Relaxed point defects in LuIn3O6 (Ia-3)

Each is one defect in a periodic cell, named by the atoms that it adds and removes. Nearby atoms may have rearranged, and its site needn't be the most stable one. Unless it was free, the lattice is the bulk crystal's, which may come from another functional.

O in place of one In atom (In23Lu8O49, charge -5), loosely relaxed in r2SCAN:
80
Lattice="0 0 -10.226 0 10.226 0 10.226 0 0" pbc="T T T"
In 7.638 0.359 -10.205
In 2.638 4.803 -10.173
In 7.736 5.457 -10.195
In 5.162 2.503 -9.866
In 0.119 7.625 -9.942
O 3.425 1.378 -9.663
O 3.825 8.377 -9.232
O 8.633 9.031 -9.174
O 6.741 3.951 -9.112
O 1.639 6.319 -9.083
O 6.243 6.675 -9.059
O 9.158 1.591 -9.033
O 1.179 3.522 -9.041
O 1.071 9.079 -8.771
O 6.391 1.186 -8.735
O 9.086 6.231 -8.671
O 3.964 3.937 -8.624
Lu 2.658 2.134 -7.776
In 9.882 0.008 -7.695
Lu 7.653 2.517 -7.654
In 0.465 5.13 -7.685
In 5.456 5.1 -7.683
Lu 7.64 7.733 -7.723
Lu 2.674 8.051 -7.482
O 2.904 10.113 -7.287
O 0.947 1.29 -6.706
O 9.072 4.043 -6.706
O 3.99 6.288 -6.735
O 6.364 9.021 -6.595
O 9.158 8.662 -6.357
O 6.27 3.565 -6.281
O 1.627 3.962 -6.276
O 6.78 6.268 -6.269
O 1.158 6.739 -6.332
O 8.572 1.209 -6.189
O 3.832 1.981 -6.07
In 0.064 2.653 -5.453
In 5.24 7.64 -5.438
In 2.65 0.34 -5.247
In 2.669 5.423 -5.191
In 7.73 4.775 -5.145
O 3.411 8.551 -5.138
In 7.63 9.876 -5.146
In 0.014 7.687 -4.825
In 5.128 2.613 -4.697
O 1.333 9.185 -4.056
O 6.714 1.212 -3.997
O 8.701 6.318 -4.007
O 1.152 1.661 -3.903
O 9.169 3.591 -3.907
O 3.5 3.898 -3.899
O 4.238 6.459 -3.939
O 6.263 8.625 -3.837
O 1.282 6.261 -3.61
O 3.959 1.092 -3.47
O 6.369 4.02 -3.534
O 8.949 9.137 -3.544
Lu 2.749 7.833 -2.976
In 0.304 0.006 -2.569
In 5.504 0.002 -2.56
Lu 7.72 2.565 -2.562
In 10.011 5.144 -2.571
Lu 2.613 2.474 -2.47
In 4.789 5.061 -2.506
Lu 7.699 7.669 -2.527
O 3.974 9.092 -1.683
O 8.993 1.098 -1.568
O 1.251 4.008 -1.56
O 6.374 6.178 -1.552
O 6.249 1.604 -1.263
O 1.204 8.584 -1.331
O 4.088 3.576 -1.163
O 3.515 6.308 -1.242
O 9.188 6.666 -1.217
O 1.448 1.121 -1.141
O 8.714 3.928 -1.113
O 6.699 9.014 -1.09
In 5.071 7.603 -0.401
In 0.052 2.556 -0.316
In 2.608 9.791 -0.015

O in place of one In atom (In23Lu8O49, charge -2, atomic moments summing to 0.9 μB), loosely relaxed in r2SCAN:
80
Lattice="0 0 -10.226 0 10.226 0 10.226 0 0" pbc="T T T"
In 7.663 0.347 -10.205
In 2.596 4.774 -10.182
In 7.708 5.469 -10.202
In 5.254 2.586 -9.891
In 0.018 7.641 -9.854
O 3.506 1.239 -9.333
O 3.826 8.467 -9.226
O 6.754 3.97 -9.078
O 1.587 6.295 -9.089
O 8.667 9.028 -9.142
O 9.194 1.573 -8.999
O 1.137 3.539 -9.025
O 6.225 6.682 -9.044
O 6.398 1.204 -8.779
O 1.172 9.128 -8.678
O 3.968 3.932 -8.639
O 9.042 6.23 -8.637
O 3.775 0.556 -8.071
In 0.359 5.12 -7.663
In 5.479 5.106 -7.656
Lu 7.609 7.738 -7.675
In 9.89 10.213 -7.662
Lu 2.562 2.493 -7.632
Lu 7.643 2.485 -7.644
Lu 2.622 7.778 -7.629
O 1.165 1.087 -6.652
O 9.057 3.992 -6.686
O 3.941 6.207 -6.725
O 6.378 9.076 -6.596
O 6.247 3.533 -6.279
O 1.126 6.665 -6.31
O 9.178 8.633 -6.332
O 8.67 1.184 -6.188
O 1.584 3.912 -6.232
O 6.709 6.286 -6.227
O 3.82 1.832 -6.085
O 3.393 8.867 -5.965
In 0.023 2.549 -5.456
In 5.127 7.745 -5.491
In 2.605 5.443 -5.156
In 2.599 0.337 -5.106
In 7.706 4.778 -5.136
In 7.651 9.858 -5.135
In 0.026 7.666 -4.793
In 5.153 2.57 -4.719
O 6.722 1.194 -4.007
O 3.544 3.933 -3.954
O 8.682 6.304 -4.001
O 1.521 9.056 -3.963
O 1.118 1.587 -3.887
O 9.16 3.552 -3.92
O 4.062 6.648 -3.95
O 6.219 8.626 -3.859
O 1.218 6.189 -3.566
O 3.948 1.108 -3.477
O 6.349 4.017 -3.524
O 9.014 9.119 -3.549
Lu 7.72 2.55 -2.57
In 4.787 5.106 -2.555
Lu 2.593 7.647 -2.635
Lu 7.684 7.663 -2.552
In 0.334 10.212 -2.56
In 5.488 10.217 -2.56
Lu 2.583 2.541 -2.534
In 9.922 5.108 -2.548
O 3.935 9.086 -1.666
O 9.06 1.101 -1.551
O 6.327 6.2 -1.565
O 1.217 3.991 -1.55
O 6.245 1.593 -1.273
O 4.043 3.523 -1.159
O 3.53 6.269 -1.156
O 9.144 6.667 -1.189
O 1.083 8.573 -1.24
O 1.601 1.14 -1.085
O 8.677 3.91 -1.096
O 6.705 9.024 -1.1
In 5.117 7.65 -0.361
In 0.032 2.546 -0.314
In 2.532 9.727 -0.08

O in place of one In atom (In23Lu8O49, charge -4, atomic moments summing to 0.8 μB), loosely relaxed in r2SCAN:
80
Lattice="0 0 -10.226 0 10.226 0 10.226 0 0" pbc="T T T"
In 7.642 0.361 -10.21
In 2.635 4.821 -10.185
In 7.735 5.458 -10.203
In 5.157 2.507 -9.869
In 0.115 7.644 -9.918
O 3.407 1.41 -9.61
O 3.863 8.415 -9.185
O 8.658 9.03 -9.182
O 6.743 3.944 -9.118
O 1.655 6.341 -9.058
O 6.248 6.672 -9.065
O 9.162 1.599 -9.027
O 1.163 3.553 -9.046
O 6.391 1.174 -8.739
O 9.089 6.235 -8.671
O 1.108 9.104 -8.711
O 3.965 3.968 -8.628
Lu 2.658 2.268 -7.767
In 9.854 0.007 -7.693
Lu 7.637 2.508 -7.655
In 0.439 5.123 -7.684
In 5.475 5.104 -7.687
Lu 7.631 7.739 -7.727
Lu 2.663 7.922 -7.511
O 2.848 10.141 -7.368
O 1.028 1.198 -6.696
O 9.076 4.023 -6.7
O 3.984 6.255 -6.733
O 6.36 9.036 -6.603
O 6.262 3.562 -6.284
O 1.637 3.92 -6.285
O 6.779 6.272 -6.269
O 1.139 6.698 -6.316
O 9.15 8.653 -6.348
O 8.615 1.209 -6.188
O 3.89 1.841 -6.119
In 0.061 2.611 -5.468
In 5.232 7.643 -5.45
O 3.378 8.578 -5.297
In 2.625 0.358 -5.176
In 2.653 5.413 -5.181
In 7.726 4.772 -5.142
In 7.63 9.875 -5.144
In 0.007 7.685 -4.809
In 5.123 2.596 -4.723
O 6.717 1.212 -4.002
O 8.696 6.312 -4.004
O 1.356 9.17 -4.029
O 1.156 1.653 -3.908
O 9.18 3.58 -3.918
O 3.509 3.886 -3.929
O 4.208 6.488 -3.949
O 6.251 8.624 -3.843
O 1.276 6.258 -3.6
O 3.956 1.098 -3.467
O 6.363 4.021 -3.542
O 8.957 9.132 -3.541
Lu 2.739 7.819 -2.942
In 0.304 0 -2.552
In 5.506 0.006 -2.555
Lu 7.718 2.573 -2.57
In 9.997 5.143 -2.568
Lu 2.611 2.494 -2.461
In 4.793 5.075 -2.524
Lu 7.695 7.664 -2.526
O 3.97 9.103 -1.667
O 9 1.107 -1.567
O 1.248 4.021 -1.559
O 6.364 6.183 -1.555
O 6.249 1.611 -1.264
O 1.206 8.594 -1.291
O 4.087 3.591 -1.17
O 3.511 6.325 -1.242
O 9.191 6.677 -1.208
O 1.463 1.13 -1.141
O 8.713 3.931 -1.118
O 6.702 9.016 -1.092
In 5.074 7.619 -0.384
In 0.049 2.561 -0.322
In 2.621 9.816 -0.004

Lu in place of one O atom (In24Lu9O47, charge +1), loosely relaxed in r2SCAN:
80
Lattice="0 0 -10.226 0 10.226 0 10.226 0 0" pbc="T T T"
In 5.159 2.596 -10.127
In 0.004 7.683 -9.912
O 9.231 1.526 -9.071
O 0.907 3.682 -9.123
O 6.577 3.925 -9.135
O 1.581 6.362 -9.077
O 3.896 8.452 -9.133
O 8.655 9.005 -9.082
O 6.261 6.764 -9.048
O 3.666 1.141 -8.844
O 9.029 6.169 -8.687
O 1.198 9.174 -8.662
O 6.361 1.195 -8.483
O 3.867 3.802 -8.42
In 4.983 9.727 -7.958
Lu 2.065 2.466 -7.924
Lu 7.985 2.716 -7.791
In 5.429 5.302 -7.74
In 0.347 5.205 -7.629
Lu 7.779 7.594 -7.609
Lu 2.476 7.734 -7.584
In 9.868 10.179 -7.627
Lu 4.959 2.332 -7.331
O 3.888 6.268 -6.696
O 6.418 9.047 -6.662
O 1.196 1.051 -6.608
O 9.091 4.097 -6.602
O 6.34 3.551 -6.434
O 8.657 1.26 -6.255
O 1.603 3.852 -6.309
O 1.097 6.676 -6.263
O 9.159 8.662 -6.273
O 3.658 9.143 -6.285
O 6.664 6.283 -6.208
In 0.013 2.565 -5.382
In 5.134 7.669 -5.419
In 2.64 0.389 -5.081
In 7.641 4.772 -5.08
In 2.547 5.419 -5.124
In 7.697 9.925 -5.1
In 0.012 7.684 -4.731
In 4.959 2.467 -4.557
O 1.621 9.058 -4.053
O 8.639 6.314 -4.018
O 6.673 1.145 -3.943
O 1.104 1.581 -3.869
O 9.107 3.547 -3.898
O 3.432 3.969 -3.88
O 3.996 6.697 -3.945
O 6.239 8.643 -3.913
O 6.24 3.954 -3.569
O 1.191 6.23 -3.546
O 9.048 9.13 -3.538
O 3.847 1.05 -3.302
Lu 7.674 2.536 -2.598
In 4.747 5.148 -2.59
In 9.864 5.147 -2.575
Lu 2.555 7.687 -2.594
Lu 7.69 7.676 -2.568
In 0.364 10.217 -2.566
Lu 2.486 2.572 -2.496
In 5.473 10.149 -2.529
O 9.048 1.097 -1.611
O 1.136 4.041 -1.579
O 6.313 6.19 -1.609
O 3.927 9.09 -1.548
O 6.29 1.492 -1.176
O 9.127 6.69 -1.202
O 1.103 8.673 -1.222
O 3.93 3.616 -1.146
O 8.579 3.912 -1.118
O 3.517 6.305 -1.148
O 6.704 8.998 -1.077
O 1.601 1.248 -0.955
In 10.16 2.584 -0.452
In 5.117 7.604 -0.425
In 7.758 0.288 -0.023
In 2.464 4.863 -0.037
In 7.665 5.473 -0.032
In 2.555 9.854 -0.01

Lu in place of one O atom (In24Lu9O47, charge +3), loosely relaxed in r2SCAN:
80
Lattice="0 0 -10.226 0 10.226 0 10.226 0 0" pbc="T T T"
In 5.172 2.619 -10.179
In 0 7.679 -9.909
O 9.227 1.525 -9.065
O 0.91 3.675 -9.124
O 6.56 3.907 -9.079
O 1.579 6.355 -9.091
O 6.256 6.753 -9.056
O 3.937 8.515 -9.109
O 8.657 9.007 -9.084
O 3.661 1.17 -8.853
O 9.029 6.172 -8.686
O 1.199 9.166 -8.66
O 6.342 1.164 -8.497
O 3.843 3.873 -8.486
Lu 2.064 2.48 -7.906
In 4.923 9.8 -7.861
Lu 7.987 2.68 -7.768
In 5.429 5.332 -7.733
In 0.342 5.201 -7.629
Lu 7.772 7.598 -7.615
Lu 2.477 7.716 -7.604
In 9.87 10.168 -7.625
Lu 4.974 2.412 -7.432
O 3.895 6.277 -6.694
O 6.391 9.033 -6.673
O 1.193 1.049 -6.612
O 9.079 4.084 -6.611
O 6.302 3.515 -6.345
O 1.594 3.858 -6.298
O 1.098 6.675 -6.268
O 9.15 8.655 -6.271
O 3.624 9.126 -6.259
O 8.665 1.24 -6.249
O 6.667 6.273 -6.209
In 0.01 2.562 -5.378
In 5.131 7.661 -5.406
In 2.594 0.353 -5.072
In 7.657 4.78 -5.068
In 2.544 5.42 -5.12
In 7.694 9.91 -5.101
In 0.006 7.673 -4.728
In 5.035 2.498 -4.594
O 6.679 1.149 -3.959
O 8.641 6.314 -4.006
O 1.6 9.036 -4.033
O 1.09 1.562 -3.871
O 9.122 3.554 -3.896
O 3.483 3.948 -3.932
O 3.991 6.689 -3.938
O 6.237 8.641 -3.914
O 6.269 3.964 -3.537
O 1.192 6.217 -3.542
O 9.042 9.128 -3.533
O 3.872 1.059 -3.417
Lu 7.701 2.531 -2.6
In 9.867 5.145 -2.563
In 4.754 5.154 -2.593
Lu 2.549 7.673 -2.579
Lu 7.689 7.677 -2.558
In 0.361 10.203 -2.555
In 5.464 10.154 -2.551
Lu 2.495 2.567 -2.535
O 9.058 1.088 -1.591
O 1.148 4.026 -1.588
O 6.307 6.195 -1.591
O 3.919 9.11 -1.548
O 6.297 1.493 -1.186
O 3.925 3.614 -1.178
O 9.126 6.684 -1.193
O 1.105 8.671 -1.203
O 8.579 3.903 -1.095
O 3.526 6.306 -1.122
O 6.696 9.01 -1.074
O 1.625 1.244 -0.976
In 10.176 2.572 -0.451
In 5.116 7.626 -0.418
In 7.757 0.285 -0.021
In 2.463 4.851 -0.042
In 7.665 5.468 -0.026
In 2.554 9.86 -0.004

Lu in place of one O atom (In24Lu9O47, charge +5), loosely relaxed in r2SCAN:
80
Lattice="0 0 -10.226 0 10.226 0 10.226 0 0" pbc="T T T"
In 7.673 5.488 -10.187
In 2.589 9.986 -10.166
In 5.076 2.624 -9.925
In 0.011 7.716 -9.857
O 1.604 6.404 -9.078
O 9.109 1.644 -9.003
O 1.062 3.631 -8.993
O 6.605 3.973 -8.99
O 6.291 6.83 -9.024
O 4.166 8.718 -9.026
In 6.362 8.968 -8.981
O 8.542 9.031 -8.986
O 3.579 1.288 -8.939
O 6.387 0.893 -8.762
O 3.862 4.136 -8.735
O 9.068 6.214 -8.644
O 1.176 9.224 -8.633
In 5.326 5.276 -7.789
Lu 2.477 2.766 -7.719
In 9.901 0.084 -7.624
Lu 7.577 2.508 -7.646
In 0.345 5.175 -7.623
Lu 2.54 7.801 -7.632
Lu 4.775 0.402 -7.334
Lu 7.982 7.396 -7.262
O 6.352 9.006 -6.795
O 1.315 1.211 -6.658
O 5.333 2.384 -6.654
O 8.878 4.031 -6.666
O 3.896 6.348 -6.68
O 1.073 6.781 -6.292
O 8.677 1.247 -6.187
O 1.509 3.999 -6.182
O 6.589 6.086 -6.21
O 9.189 8.766 -6.186
O 3.561 9.255 -6.159
In 10.209 2.623 -5.406
In 5.093 7.705 -5.416
In 2.522 5.533 -5.096
In 2.349 0.316 -5.014
In 7.809 4.859 -5.01
In 7.745 9.96 -5.003
In 0.013 7.718 -4.67
In 5.107 2.6 -4.626
O 3.523 3.947 -4.052
O 8.627 6.447 -3.986
O 6.686 1.243 -3.947
O 1.033 1.595 -3.87
O 9.171 3.65 -3.86
O 3.985 6.742 -3.91
O 6.226 8.725 -3.928
O 1.501 9.044 -3.936
O 3.872 1.125 -3.706
O 6.321 4.076 -3.705
O 1.174 6.245 -3.517
O 9.009 9.189 -3.411
In 5.415 0.056 -2.56
Lu 2.506 2.614 -2.556
Lu 7.675 2.674 -2.559
In 4.743 5.123 -2.629
Lu 2.493 7.717 -2.552
In 0.353 0.034 -2.464
In 9.893 5.202 -2.474
Lu 7.647 7.731 -2.492
O 9.11 1.28 -1.627
O 6.255 6.204 -1.565
O 3.907 9.171 -1.574
O 1.178 4.051 -1.542
O 4.015 3.563 -1.254
O 6.225 1.637 -1.208
O 3.431 6.266 -1.205
O 9.09 6.748 -1.144
O 1.126 8.723 -1.123
O 1.616 1.27 -1.039
O 8.62 3.974 -1.048
O 6.667 9.073 -0.937
In 4.908 7.52 -0.531
In 0.02 2.654 -0.316
In 7.867 0.542 -0.163
In 2.487 4.844 -0.021

Lu in place of one O atom (In24Lu9O47, charge +2, atomic moments summing to 0.7 μB), loosely relaxed in r2SCAN:
80
Lattice="0 0 -10.226 0 10.226 0 10.226 0 0" pbc="T T T"
In 5.166 2.616 -10.132
In 0.002 7.685 -9.912
O 9.227 1.53 -9.067
O 0.909 3.684 -9.131
O 6.584 3.926 -9.116
O 1.583 6.36 -9.086
O 3.911 8.471 -9.126
O 8.653 9.008 -9.081
O 6.256 6.76 -9.048
O 3.661 1.14 -8.841
O 9.034 6.173 -8.689
O 1.195 9.167 -8.661
O 6.349 1.177 -8.485
O 3.87 3.814 -8.438
Lu 2.062 2.473 -7.927
In 4.963 9.744 -7.929
Lu 7.979 2.7 -7.779
In 5.432 5.302 -7.734
In 0.347 5.202 -7.631
Lu 7.78 7.59 -7.61
Lu 2.476 7.724 -7.591
In 9.868 10.175 -7.626
Lu 4.958 2.343 -7.352
O 3.892 6.268 -6.7
O 6.409 9.039 -6.67
O 1.195 1.054 -6.614
O 9.086 4.091 -6.609
O 6.32 3.529 -6.399
O 8.66 1.25 -6.252
O 1.602 3.853 -6.309
O 1.097 6.674 -6.266
O 9.155 8.659 -6.271
O 3.648 9.138 -6.28
O 6.666 6.274 -6.209
In 0.013 2.563 -5.383
In 5.134 7.665 -5.416
In 2.626 0.379 -5.08
In 7.649 4.773 -5.075
In 2.547 5.418 -5.124
In 7.695 9.92 -5.099
In 0.01 7.681 -4.731
In 4.99 2.483 -4.561
O 1.614 9.053 -4.051
O 8.639 6.315 -4.015
O 6.674 1.147 -3.947
O 1.1 1.575 -3.871
O 9.111 3.549 -3.9
O 3.452 3.962 -3.896
O 3.994 6.695 -3.945
O 6.237 8.644 -3.915
O 6.252 3.961 -3.553
O 1.192 6.228 -3.545
O 9.046 9.13 -3.536
O 3.857 1.053 -3.34
Lu 7.683 2.536 -2.596
In 9.863 5.148 -2.575
In 4.748 5.153 -2.59
Lu 2.554 7.688 -2.593
Lu 7.69 7.678 -2.565
In 0.363 10.214 -2.564
Lu 2.488 2.569 -2.508
In 5.471 10.152 -2.533
O 9.051 1.093 -1.604
O 1.137 4.035 -1.589
O 6.31 6.194 -1.602
O 3.925 9.099 -1.543
O 6.291 1.499 -1.171
O 3.925 3.617 -1.15
O 9.127 6.691 -1.199
O 1.104 8.676 -1.216
O 8.581 3.912 -1.113
O 3.518 6.308 -1.142
O 6.701 9.005 -1.073
O 1.609 1.25 -0.958
In 10.163 2.58 -0.454
In 5.117 7.609 -0.424
In 2.453 4.864 -0.052
In 7.759 0.289 -0.022
In 7.667 5.474 -0.031
In 2.552 9.858 -0.006

Lu in place of one O atom (In24Lu9O47, charge +4, atomic moments summing to 0.7 μB), relaxed in r2SCAN:
80
Lattice="0 0 -10.226 0 10.226 0 10.226 0 0" pbc="T T T"
In 7.67 5.486 -10.186
In 2.589 9.985 -10.164
In 5.081 2.62 -9.92
In 0.009 7.719 -9.86
O 1.601 6.404 -9.082
O 9.108 1.646 -9.005
O 1.067 3.627 -8.989
O 6.61 3.971 -8.992
O 6.291 6.826 -9.016
O 4.161 8.717 -9.017
In 6.363 8.969 -8.983
O 8.547 9.031 -8.988
O 3.573 1.287 -8.933
O 6.383 0.896 -8.764
O 3.861 4.134 -8.736
O 9.068 6.215 -8.646
O 1.181 9.22 -8.635
In 5.329 5.265 -7.778
Lu 2.484 2.765 -7.708
In 9.902 0.084 -7.628
Lu 7.577 2.508 -7.646
In 0.343 5.172 -7.622
Lu 2.54 7.794 -7.631
Lu 4.769 0.398 -7.33
Lu 7.984 7.395 -7.262
O 6.358 9.012 -6.792
O 1.301 1.213 -6.663
O 5.344 2.388 -6.667
O 8.878 4.032 -6.67
O 3.889 6.336 -6.678
O 1.071 6.781 -6.293
O 8.673 1.246 -6.189
O 1.506 3.999 -6.179
O 6.586 6.102 -6.201
O 9.189 8.766 -6.19
O 3.564 9.236 -6.157
In 10.205 2.62 -5.41
In 5.094 7.702 -5.415
In 2.522 5.531 -5.095
In 2.366 0.331 -5.023
In 7.8 4.857 -5.013
In 7.737 9.958 -5.009
In 0.012 7.721 -4.673
In 5.102 2.597 -4.636
O 3.517 3.947 -4.047
O 8.627 6.443 -3.983
O 6.688 1.245 -3.949
O 1.035 1.599 -3.87
O 9.171 3.651 -3.862
O 3.985 6.741 -3.907
O 6.224 8.724 -3.923
O 1.507 9.053 -3.949
O 3.876 1.125 -3.682
O 6.316 4.075 -3.701
O 1.174 6.251 -3.517
O 9.009 9.186 -3.414
In 5.42 0.058 -2.551
Lu 2.51 2.613 -2.553
Lu 7.673 2.676 -2.563
In 4.741 5.121 -2.627
Lu 2.496 7.726 -2.559
In 0.355 0.037 -2.472
In 9.891 5.203 -2.477
Lu 7.644 7.731 -2.494
O 9.114 1.286 -1.635
O 6.254 6.206 -1.563
O 3.907 9.167 -1.565
O 1.178 4.054 -1.544
O 6.234 1.643 -1.206
O 4.014 3.563 -1.249
O 3.423 6.267 -1.209
O 8.623 3.975 -1.051
O 9.089 6.748 -1.146
O 1.12 8.724 -1.132
O 1.616 1.271 -1.036
O 6.672 9.076 -0.942
In 4.902 7.515 -0.52
In 0.021 2.656 -0.315
In 7.873 0.541 -0.168
In 2.488 4.841 -0.019

In in place of one O atom (In25Lu8O47, charge +3), loosely relaxed in r2SCAN:
80
Lattice="0 0 -10.226 0 10.226 0 10.226 0 0" pbc="T T T"
In 5.121 2.578 -9.97
In 10.205 7.676 -9.895
O 0.961 3.657 -9.142
O 6.634 3.953 -9.1
O 1.581 6.321 -9.103
O 3.906 8.49 -9.126
O 8.612 9.027 -9.089
O 3.569 1.096 -9.032
O 9.166 1.554 -9.043
O 6.218 6.737 -9.029
O 9.036 6.198 -8.671
O 1.16 9.135 -8.658
O 6.227 1.227 -8.474
O 3.948 3.729 -8.406
Lu 2.123 2.441 -7.937
In 4.871 9.828 -7.914
Lu 7.847 2.658 -7.73
In 5.442 5.22 -7.702
In 0.333 5.168 -7.642
Lu 7.724 7.603 -7.628
Lu 2.473 7.682 -7.621
In 9.84 10.171 -7.634
In 4.769 2.196 -7.017
O 3.9 6.25 -6.702
O 6.342 9.054 -6.697
O 1.2 1.034 -6.627
O 9.059 4.056 -6.63
O 6.244 3.511 -6.281
O 1.6 3.833 -6.303
O 1.089 6.653 -6.277
O 9.122 8.644 -6.277
O 3.584 9.133 -6.277
O 8.654 1.22 -6.234
O 6.667 6.264 -6.199
In 0.002 2.554 -5.396
In 5.117 7.659 -5.427
In 2.506 0.283 -5.079
In 7.7 4.801 -5.071
In 2.553 5.402 -5.135
In 7.675 9.905 -5.107
In 10.211 7.652 -4.746
In 5.182 2.619 -4.431
O 8.648 6.326 -3.988
O 1.558 8.998 -4.018
O 6.703 1.19 -3.935
O 1.097 1.543 -3.889
O 9.121 3.545 -3.896
O 3.547 3.928 -3.943
O 3.991 6.679 -3.94
O 6.22 8.668 -3.929
O 3.904 1.089 -3.605
O 1.2 6.186 -3.558
O 6.349 4.062 -3.452
O 9.023 9.134 -3.541
In 9.874 5.144 -2.554
Lu 2.537 7.653 -2.581
Lu 7.674 7.693 -2.552
In 5.447 10.184 -2.552
Lu 2.513 2.544 -2.537
Lu 7.725 2.552 -2.522
In 4.75 5.171 -2.538
In 0.33 10.194 -2.549
O 9.037 1.081 -1.567
O 1.168 4 -1.621
O 6.302 6.23 -1.571
O 3.899 9.124 -1.593
O 6.235 1.543 -1.156
O 9.113 6.694 -1.193
O 1.086 8.645 -1.208
O 3.947 3.578 -1.136
O 8.632 3.929 -1.085
O 3.518 6.307 -1.118
O 6.669 9.037 -1.079
O 1.578 1.211 -1.047
In 10.178 2.56 -0.427
In 5.114 7.634 -0.403
In 2.46 4.83 -0.07
In 7.711 0.314 -0.012
In 7.661 5.477 -0.009
In 2.517 9.838 -0.029

In in place of one O atom (In25Lu8O47, charge +5), loosely relaxed in r2SCAN:
80
Lattice="0 0 -10.226 0 10.226 0 10.226 0 0" pbc="T T T"
In 7.665 5.479 -10.178
In 2.585 9.958 -10.159
In 5.079 2.596 -9.897
In 10.224 7.707 -9.854
O 1.596 6.39 -9.075
O 4.11 8.632 -9.082
O 9.081 1.637 -8.991
O 1.075 3.6 -8.971
O 6.598 3.98 -8.968
O 6.288 6.848 -9.019
In 6.266 9.001 -8.966
O 8.488 9.034 -8.979
O 3.583 1.239 -8.9
O 6.337 0.921 -8.747
O 3.859 4.12 -8.716
O 9.068 6.204 -8.636
O 1.138 9.212 -8.631
In 5.312 5.297 -7.796
Lu 2.497 2.732 -7.685
In 9.875 0.078 -7.613
Lu 7.567 2.505 -7.629
In 0.344 5.157 -7.616
Lu 2.519 7.794 -7.645
In 4.773 0.432 -7.278
Lu 7.951 7.414 -7.309
O 6.313 9.043 -6.779
O 8.871 4.026 -6.656
O 3.887 6.367 -6.676
O 1.281 1.203 -6.643
O 5.301 2.382 -6.639
O 1.069 6.774 -6.29
O 8.658 1.242 -6.173
O 1.507 3.987 -6.171
O 6.584 6.099 -6.213
O 9.158 8.752 -6.187
O 3.584 9.319 -6.198
In 10.197 2.618 -5.395
In 5.09 7.714 -5.415
In 2.517 5.526 -5.091
In 2.342 0.332 -5.011
In 7.8 4.866 -5.007
In 7.725 9.953 -4.998
In 10.223 7.709 -4.675
In 5.097 2.58 -4.605
O 3.513 3.937 -4.038
O 8.621 6.439 -3.964
O 1.503 9.033 -3.957
O 6.678 1.234 -3.932
O 1.025 1.592 -3.854
O 9.16 3.646 -3.853
O 3.98 6.739 -3.915
O 6.22 8.714 -3.918
O 3.859 1.116 -3.691
O 6.316 4.065 -3.706
O 1.161 6.235 -3.517
O 9.003 9.182 -3.408
In 4.735 5.104 -2.627
Lu 2.481 7.705 -2.554
In 0.35 0.023 -2.462
In 5.408 0.047 -2.549
Lu 2.5 2.604 -2.535
Lu 7.673 2.664 -2.547
In 9.886 5.192 -2.463
Lu 7.641 7.728 -2.482
O 9.108 1.265 -1.61
O 6.254 6.184 -1.565
O 3.894 9.157 -1.589
O 1.17 4.04 -1.525
O 6.228 1.624 -1.196
O 4.018 3.537 -1.232
O 3.417 6.237 -1.22
O 9.078 6.74 -1.133
O 1.113 8.709 -1.124
O 1.616 1.254 -1.018
O 8.617 3.964 -1.035
O 6.64 9.066 -0.927
In 4.9 7.494 -0.555
In 0.015 2.64 -0.295
In 7.858 0.518 -0.151
In 2.487 4.825 -0.005

In in place of one O atom (In25Lu8O47, charge +4, atomic moments summing to 0.7 μB), loosely relaxed in r2SCAN:
80
Lattice="0 0 -10.226 0 10.226 0 10.226 0 0" pbc="T T T"
In 7.652 5.498 -10.187
In 2.585 9.947 -10.158
In 5.078 2.584 -9.888
In -0.001 7.704 -9.856
O 1.592 6.377 -9.085
O 4.054 8.58 -9.127
O 9.104 1.613 -9.018
O 1.04 3.602 -8.99
O 6.615 3.986 -9.044
O 6.26 6.852 -8.98
O 8.448 9.031 -8.968
O 3.601 1.223 -8.896
In 6.143 9.051 -8.897
O 6.331 0.953 -8.684
O 3.838 4.081 -8.717
O 9.068 6.202 -8.645
O 1.127 9.188 -8.635
Lu 7.634 2.571 -7.661
Lu 2.439 2.685 -7.717
In 5.331 5.153 -7.703
In 9.85 0.052 -7.616
In 0.354 5.166 -7.619
Lu 2.543 7.782 -7.646
Lu 7.919 7.411 -7.346
In 4.8 0.636 -7.099
O 1.222 1.181 -6.653
O 5.586 2.828 -6.655
O 3.889 6.317 -6.683
O 6.31 9.072 -6.742
O 8.903 4.059 -6.644
O 1.074 6.764 -6.291
O 8.64 1.245 -6.187
O 1.515 3.968 -6.184
O 6.593 6.116 -6.19
O 9.141 8.729 -6.193
O 3.588 9.238 -6.211
In 10.195 2.604 -5.396
In 5.078 7.713 -5.427
In 2.52 5.513 -5.102
In 2.398 0.34 -5.048
In 7.778 4.852 -4.997
In 7.712 9.948 -5.012
In 5.091 2.59 -4.655
In 10.223 7.707 -4.685
O 3.505 3.937 -4.034
O 1.515 9.046 -3.981
O 6.671 1.228 -3.938
O 1.046 1.588 -3.867
O 9.15 3.626 -3.855
O 8.621 6.423 -3.95
O 3.983 6.73 -3.919
O 6.214 8.707 -3.906
O 6.31 4.052 -3.675
O 3.875 1.129 -3.643
O 1.16 6.236 -3.524
O 9.004 9.177 -3.422
In 4.732 5.096 -2.629
Lu 2.49 7.711 -2.571
In 0.358 0.024 -2.486
In 5.407 0.043 -2.539
Lu 2.512 2.597 -2.537
Lu 7.66 2.648 -2.542
In 9.883 5.188 -2.473
Lu 7.637 7.734 -2.482
O 9.094 1.236 -1.614
O 6.256 6.183 -1.573
O 3.892 9.145 -1.596
O 1.172 4.037 -1.537
O 6.239 1.599 -1.172
O 4.024 3.53 -1.231
O 3.413 6.23 -1.233
O 8.62 3.972 -1.053
O 9.078 6.746 -1.136
O 1.109 8.705 -1.14
O 1.617 1.249 -1.02
O 6.615 9.049 -0.895
In 4.908 7.47 -0.541
In 0.005 2.631 -0.325
In 7.852 0.479 -0.13
In 2.493 4.814 -0.007
